Crystal record: Sr2PbZr3F18 (Immm)

This crystal was built from SrTiF6 (Fm-3m; itself a constructed crystal) by replacing Ti by Zr, then replacing 33.3% of the Sr by Pb in an ordered pattern.

VASP relaxed the cell in r2SCAN, with PBE PAW potentials (F, Sr_sv, Zr_sv, Pb_d), a 520 eV cutoff, Gaussian smearing of 0.02 eV. That geometry also served for the hybrid HSE06 (VASP). A copy was also relaxed with PBEsol (VASP) and the machine-learned potential SevenNet-0+D3(BJ).

Computing times, on virtual CPUs of a shared AMD EPYC server
Method | k-points | One run
r2SCAN (VASP) | 4×4×4 | 15 min on 16 CPUs
PBEsol (VASP) | 4×4×4 | 6.4 min on 16 CPUs
HSE06 (VASP) | 2×2×2 | 21 min on 16 CPUs
SevenNet-0+D3(BJ) | n/a | under 1 s on 1 CPU
One run is the wall time to compute the 24-atom cell from scratch, at fixed geometry with those k-points, plus any analysis of its bands, orbitals and charges, which differs between methods.

Spin-orbit coupling is left out of the properties listed below, though the crystal holds Pb.

Property | r2SCAN | HSE06 | PBEsol | SevenNet-0+D3(BJ)
Band gap (eV) | 6.31 | 7.37 | 5.79 | n/a
Formation energy (eV/atom) | −3.912 | n/a | −3.650 | −3.557
Volume per atom (Å³) | 21.98 | n/a | 21.73 | 22.13
Harmonic-mean hole mass (m_e) | n/a | n/a | 1.55 | n/a

In r2SCAN the valence edge is mainly F p and Pb s; the conduction edge is mainly Zr d.

At 0 K, SevenNet-0+D3(BJ) finds it unstable, with imaginary vibration at the zone centre (down to 54i cm⁻¹).

Orthorhombic, Immm (No. 71), with a = 6.287 Å, b = 8.894 Å, c = 18.874 Å
F 4g (0, 0.273, 0), 8l (0, 0.273, 0.3319), 8m (0.273, 0, 0.4245), 8m (0.273, 0, 0.2440), 8m (0.273, 0, 0.0927)
Zr 2d (0, 1/2, 0), 4j (1/2, 0, 0.1685)
Pb 2a (0, 0, 0)
Sr 4i (0, 0, 0.3341)

Sr has 6 F at 2.42 to 2.43 Å; Zr has 6 F at 2.01 to 2.02 Å; Pb has 6 F at 2.43 to 2.45 Å.